Relaxed structures: I4/mmm Mn3Ga(112) on P4/mmm FePt(101)

1 cell of Mn3Ga(112) on 2 of FePt(101), with [11-1] along [10-1]; the film is strained by +1.7% and +1.4% in the plane and −1.7% along its normal. The learned potential PET-MAD placed the film on the substrate, for up to three pairs of terminations. DFT then relaxed up to 6 Å on each side of the interface, with the rest of the substrate held and the rest of the film rigid, and the same atoms of each slab alone.

The interface (12 Fe, 6 Ga, 18 Mn and 12 Pt atoms), relaxed in r2SCAN+rVV10:
48
Lattice="0 4.6038 0 -5.4544 0 0 0 0 38.4" pbc="T T F"
Fe -2.727 1.13 7.34
Fe 0 1.13 7.34
Pt -4.091 3.432 7.34
Pt -1.364 3.432 7.34
Pt -4.091 0.444 9.537
Pt -1.364 0.444 9.537
Fe -2.727 2.746 9.537
Fe 0 2.746 9.537
Pt -4.091 2.059 11.734
Pt -1.364 2.059 11.734
Fe -2.727 4.361 11.734
Fe 0 4.361 11.734
Fe -2.723 1.414 13.945
Fe -0.004 1.414 13.945
Pt -4.091 3.698 13.917
Pt -1.364 3.703 13.917
Pt -4.091 0.696 16.102
Pt -1.364 0.697 16.105
Fe -2.725 2.986 16.122
Fe -0.003 2.986 16.122
Pt -4.091 2.317 18.343
Fe -5.441 4.594 18.271
Fe -2.741 4.594 18.271
Pt -1.364 2.303 18.353
Mn -4.092 0.778 20.495
Ga -1.365 0.766 20.486
Mn -2.725 3.083 20.509
Mn -0.004 3.082 20.509
Mn -2.726 1.413 22.688
Mn -0.003 1.413 22.688
Ga -4.092 3.732 22.694
Mn -1.365 3.736 22.679
Mn -4.092 2.1 24.836
Ga -1.365 2.098 24.832
Mn -2.727 4.399 24.837
Mn -0.003 4.399 24.837
Ga -4.092 0.481 26.98
Mn -1.365 0.481 26.98
Mn -2.728 2.783 26.98
Mn -0.001 2.783 26.98
Mn -2.728 1.157 29.105
Mn -0.001 1.157 29.105
Mn -4.092 3.459 29.105
Ga -1.365 3.459 29.105
Ga -4.092 1.833 31.229
Mn -1.365 1.833 31.229
Mn -2.728 4.136 31.229
Mn -0.001 4.136 31.229

The strained slab of I4/mmm Mn3Ga(112) alone (6 Ga and 18 Mn atoms), relaxed in r2SCAN+rVV10:
24
Lattice="0 4.6038 0 -5.4544 0 0 0 0 24" pbc="T T F"
Ga -1.367 0.772 6.529
Mn -2.721 3.081 6.529
Mn -0.014 3.081 6.528
Mn -4.095 0.796 6.594
Mn -2.725 1.435 8.783
Mn -0.011 1.435 8.783
Ga -4.095 3.743 8.77
Mn -1.368 3.779 8.755
Mn -4.095 2.127 10.913
Ga -1.368 2.127 10.921
Mn -2.732 4.42 10.932
Mn -0.004 4.42 10.932
Ga -4.095 0.507 13.062
Mn -1.368 0.507 13.062
Mn -2.732 2.809 13.062
Mn -0.004 2.809 13.062
Mn -2.732 1.184 15.187
Mn -0.004 1.184 15.187
Mn -4.095 3.486 15.187
Ga -1.368 3.486 15.187
Ga -4.095 1.86 17.312
Mn -1.368 1.86 17.312
Mn -2.732 4.162 17.312
Mn -0.004 4.162 17.312
